Relaxed structures: Ni(001) on Al-ended LiAlO2(101) (γ-LiAlO2 structure)

The metal film is strained to fit the substrate, and the learned potential PET-MAD placed it. DFT then relaxed the substrate's upper half and the film's two nearest planes, with the rest of the film rigid.

The substrate's slab alone (24 Al, 24 Li and 48 O atoms), relaxed in r2SCAN+rVV10:
96
Lattice="0 -5.1427 0 16.1614 0 0 0 0 29.495" pbc="T T F"
Li 1.503 -2.562 5.5
Li 9.584 -2.562 5.5
O 0.414 -3.87 6.081
O 8.495 -3.87 6.081
Li 0.271 -0.589 6.254
Li 8.352 -0.589 6.254
O 2.056 -1.148 6.477
O 10.137 -1.148 6.477
Li 2.047 -4.483 6.793
Li 10.128 -4.483 6.793
Li 5.678 -0.898 7.146
Li 13.758 -0.898 7.146
O 5.776 -4.098 7.212
O 13.856 -4.098 7.212
Al 7.399 -3.447 7.369
Al 15.48 -3.447 7.369
O 7.33 -1.665 7.586
O 15.41 -1.665 7.586
O 3.009 -3.438 7.983
O 11.09 -3.438 7.983
Al 2.741 -1.69 7.976
Al 10.822 -1.69 7.976
Al 4.511 -4.228 8.41
Al 12.592 -4.228 8.41
O 4.24 -0.852 8.418
O 12.321 -0.852 8.418
O 8.052 -4.273 8.824
O 16.133 -4.273 8.824
Al 8.032 -0.891 9.026
Al 16.112 -0.891 9.026
O 1.565 -1.52 9.306
O 9.645 -1.52 9.306
Li 1.597 -3.51 9.478
Li 9.677 -3.51 9.478
O 5.033 -3.651 9.987
O 13.114 -3.651 9.987
Li 5.18 -1.602 9.969
Li 13.261 -1.602 9.969
Li 6.842 -4.16 10.406
Li 14.923 -4.16 10.406
O 6.989 -1.081 10.438
O 15.07 -1.081 10.438
Li 2.348 -0.959 10.96
Li 10.429 -0.959 10.96
O 2.381 -4.075 11.124
O 10.461 -4.075 11.124
Al 4.003 -3.472 11.402
Al 12.084 -3.472 11.402
O 3.991 -1.72 11.628
O 12.071 -1.72 11.628
O 7.774 -3.423 11.932
O 15.855 -3.423 11.933
Al 7.569 -1.668 11.978
Al 15.649 -1.668 11.978
Al 1.169 -4.248 12.402
Al 9.25 -4.248 12.402
O 0.972 -0.861 12.439
O 9.053 -0.861 12.439
O 4.701 -4.293 12.793
O 12.782 -4.293 12.793
Al 4.706 -0.909 13.012
Al 12.787 -0.908 13.012
O 6.343 -1.497 13.233
O 14.424 -1.497 13.233
Li 6.367 -3.509 13.31
Li 14.449 -3.509 13.31
Li 1.958 -1.657 13.902
Li 10.039 -1.657 13.902
O 1.732 -3.661 13.962
O 9.812 -3.662 13.962
Li 3.5 -4.17 14.426
Li 11.58 -4.17 14.426
O 3.714 -1.075 14.467
O 11.795 -1.074 14.467
Li 7.186 -1.116 14.923
Li 15.267 -1.118 14.922
O 7.162 -3.972 14.966
O 15.242 -3.97 14.967
Al 0.707 -3.451 15.399
Al 8.787 -3.452 15.399
O 0.773 -1.702 15.573
O 8.854 -1.704 15.573
O 4.499 -3.42 15.886
O 12.579 -3.418 15.885
Al 5.863 -4.381 15.993
Al 13.943 -4.38 15.992
Al 4.284 -1.697 16.064
Al 12.363 -1.695 16.065
O 5.839 -0.898 16.303
O 13.918 -0.896 16.304
Al 1.644 -0.752 16.727
Al 9.725 -0.75 16.726
O 1.104 -4.307 16.828
O 9.179 -4.311 16.826
O 3.118 -1.318 17.26
O 11.197 -1.315 17.259

The strained film alone (56 Ni atoms), relaxed in r2SCAN+rVV10:
56
Lattice="0 -5.1427 0 16.1614 0 0 0 0 29.495" pbc="T T F"
Ni 6.546 -3.101 18.524
Ni 13.452 -3.099 18.523
Ni 6.543 -0.529 18.521
Ni 13.454 -0.527 18.522
Ni 1.916 -4.377 18.848
Ni 4.426 -4.385 18.839
Ni 8.684 -4.38 18.831
Ni 11.315 -4.382 18.835
Ni 15.57 -4.385 18.838
Ni 4.426 -1.813 18.839
Ni 8.681 -1.811 18.834
Ni 11.316 -1.812 18.835
Ni 15.571 -1.813 18.838
Ni 1.917 -1.81 18.854
Ni 0.754 -3.097 20.491
Ni 3.082 -3.098 20.491
Ni 9.998 -3.097 20.462
Ni 0.753 -0.526 20.492
Ni 3.082 -0.526 20.493
Ni 9.998 -0.526 20.462
Ni 5.39 -3.099 20.591
Ni 7.694 -3.095 20.586
Ni 12.302 -3.097 20.585
Ni 14.606 -3.1 20.591
Ni 5.389 -0.528 20.592
Ni 7.693 -0.524 20.581
Ni 12.302 -0.526 20.584
Ni 14.606 -0.528 20.591
Ni 1.917 -4.384 22.304
Ni 4.226 -4.384 22.304
Ni 6.535 -4.384 22.304
Ni 8.844 -4.384 22.304
Ni 11.152 -4.384 22.304
Ni 13.461 -4.384 22.304
Ni 15.77 -4.384 22.304
Ni 1.917 -1.812 22.304
Ni 4.226 -1.812 22.304
Ni 6.535 -1.812 22.304
Ni 8.844 -1.812 22.304
Ni 11.152 -1.812 22.304
Ni 13.461 -1.812 22.304
Ni 15.77 -1.812 22.304
Ni 0.763 -3.098 24.038
Ni 3.072 -3.098 24.038
Ni 5.381 -3.098 24.038
Ni 7.689 -3.098 24.038
Ni 9.998 -3.098 24.038
Ni 12.307 -3.098 24.038
Ni 14.616 -3.098 24.038
Ni 0.763 -0.527 24.038
Ni 3.072 -0.527 24.038
Ni 5.381 -0.527 24.038
Ni 7.689 -0.527 24.038
Ni 9.998 -0.527 24.038
Ni 12.307 -0.527 24.038
Ni 14.616 -0.527 24.038

The substrate's slab alone (24 Al, 24 Li and 48 O atoms), relaxed in r2SCAN+rVV10:
96
Lattice="0 -5.1427 0 16.1614 0 0 0 0 29.495" pbc="T T F"
Li 1.503 -2.562 5.5
Li 9.584 -2.562 5.5
O 0.414 -3.87 6.081
O 8.495 -3.87 6.081
Li 0.271 -0.589 6.254
Li 8.352 -0.589 6.254
O 2.056 -1.148 6.477
O 10.137 -1.148 6.477
Li 2.047 -4.483 6.793
Li 10.128 -4.483 6.793
Li 5.678 -0.898 7.146
Li 13.758 -0.898 7.146
O 5.776 -4.098 7.212
O 13.856 -4.098 7.212
Al 7.399 -3.447 7.369
Al 15.48 -3.447 7.369
O 7.33 -1.665 7.586
O 15.41 -1.665 7.586
O 3.009 -3.438 7.983
O 11.09 -3.438 7.983
Al 2.741 -1.69 7.976
Al 10.822 -1.69 7.976
Al 4.511 -4.228 8.41
Al 12.592 -4.228 8.41
O 4.24 -0.852 8.418
O 12.321 -0.852 8.418
O 8.052 -4.273 8.824
O 16.133 -4.273 8.824
Al 8.032 -0.891 9.026
Al 16.112 -0.891 9.026
O 1.565 -1.52 9.306
O 9.645 -1.52 9.306
Li 1.597 -3.51 9.478
Li 9.677 -3.51 9.478
O 5.033 -3.651 9.987
O 13.114 -3.651 9.987
Li 5.18 -1.602 9.969
Li 13.261 -1.602 9.969
Li 6.842 -4.16 10.406
Li 14.923 -4.16 10.406
O 6.989 -1.081 10.438
O 15.07 -1.081 10.438
Li 2.348 -0.959 10.96
Li 10.429 -0.959 10.96
O 2.381 -4.075 11.124
O 10.461 -4.075 11.124
Al 4.003 -3.472 11.402
Al 12.084 -3.472 11.402
O 3.99 -1.72 11.621
O 12.07 -1.72 11.621
O 7.774 -3.423 11.937
O 15.855 -3.423 11.937
Al 7.569 -1.664 11.98
Al 15.649 -1.664 11.98
Al 1.17 -4.252 12.404
Al 9.25 -4.252 12.404
O 0.979 -0.864 12.426
O 9.059 -0.864 12.426
O 4.696 -4.294 12.797
O 12.777 -4.294 12.797
Al 4.698 -0.911 13.009
Al 12.779 -0.911 13.009
O 6.336 -1.492 13.226
O 14.417 -1.492 13.226
Li 6.371 -3.526 13.283
Li 14.452 -3.526 13.283
Li 1.937 -1.641 13.913
Li 10.017 -1.641 13.913
O 1.721 -3.681 13.975
O 9.802 -3.681 13.975
Li 3.493 -4.177 14.426
Li 11.574 -4.177 14.426
O 3.705 -1.085 14.461
O 11.786 -1.085 14.461
O 7.117 -3.696 15.026
O 15.198 -3.696 15.026
Li 7.044 -1.596 15.017
Li 15.125 -1.596 15.017
Al 0.731 -3.441 15.426
Al 8.812 -3.441 15.426
O 0.802 -1.691 15.581
O 8.883 -1.691 15.581
O 4.474 -3.432 15.897
O 12.554 -3.432 15.897
Al 5.866 -4.376 15.96
Al 13.947 -4.376 15.96
Al 4.266 -1.702 16.061
Al 12.347 -1.702 16.061
O 5.831 -0.893 16.266
O 13.912 -0.893 16.266
Al 1.645 -0.74 16.745
Al 9.726 -0.74 16.745
O 1.068 -4.312 16.853
O 9.149 -4.312 16.853
O 3.126 -1.293 17.269
O 11.206 -1.293 17.269

The strained film alone (56 Ni atoms), relaxed in r2SCAN+rVV10:
56
Lattice="0 -5.1427 0 16.1614 0 0 0 0 29.495" pbc="T T F"
Ni 1.697 -3.123 19.451
Ni 4.006 -3.123 19.451
Ni 6.315 -3.123 19.451
Ni 8.624 -3.123 19.451
Ni 10.932 -3.123 19.451
Ni 13.241 -3.123 19.451
Ni 15.55 -3.123 19.451
Ni 1.697 -0.551 19.451
Ni 4.006 -0.551 19.451
Ni 6.315 -0.551 19.451
Ni 8.624 -0.551 19.451
Ni 10.932 -0.551 19.451
Ni 13.241 -0.551 19.451
Ni 15.55 -0.551 19.451
Ni 0.543 -4.409 21.131
Ni 2.852 -4.408 21.131
Ni 5.161 -4.408 21.131
Ni 7.47 -4.408 21.131
Ni 9.778 -4.408 21.131
Ni 12.087 -4.408 21.131
Ni 14.396 -4.409 21.131
Ni 0.543 -1.837 21.131
Ni 2.852 -1.837 21.131
Ni 5.161 -1.837 21.131
Ni 7.47 -1.837 21.131
Ni 9.778 -1.837 21.131
Ni 12.087 -1.837 21.131
Ni 14.396 -1.837 21.131
Ni 1.697 -3.124 22.9
Ni 4.006 -3.124 22.9
Ni 6.315 -3.124 22.9
Ni 8.623 -3.124 22.9
Ni 10.932 -3.124 22.9
Ni 13.241 -3.124 22.9
Ni 15.55 -3.124 22.9
Ni 1.697 -0.552 22.9
Ni 4.006 -0.552 22.9
Ni 6.315 -0.552 22.9
Ni 8.623 -0.552 22.9
Ni 10.932 -0.552 22.9
Ni 13.241 -0.552 22.9
Ni 15.55 -0.552 22.9
Ni 0.543 -4.409 24.633
Ni 2.852 -4.409 24.633
Ni 5.16 -4.409 24.633
Ni 7.469 -4.409 24.633
Ni 9.778 -4.409 24.633
Ni 12.087 -4.409 24.633
Ni 14.395 -4.409 24.633
Ni 0.543 -1.838 24.633
Ni 2.852 -1.838 24.633
Ni 5.16 -1.838 24.633
Ni 7.469 -1.838 24.633
Ni 9.778 -1.838 24.633
Ni 12.087 -1.838 24.633
Ni 14.395 -1.838 24.633
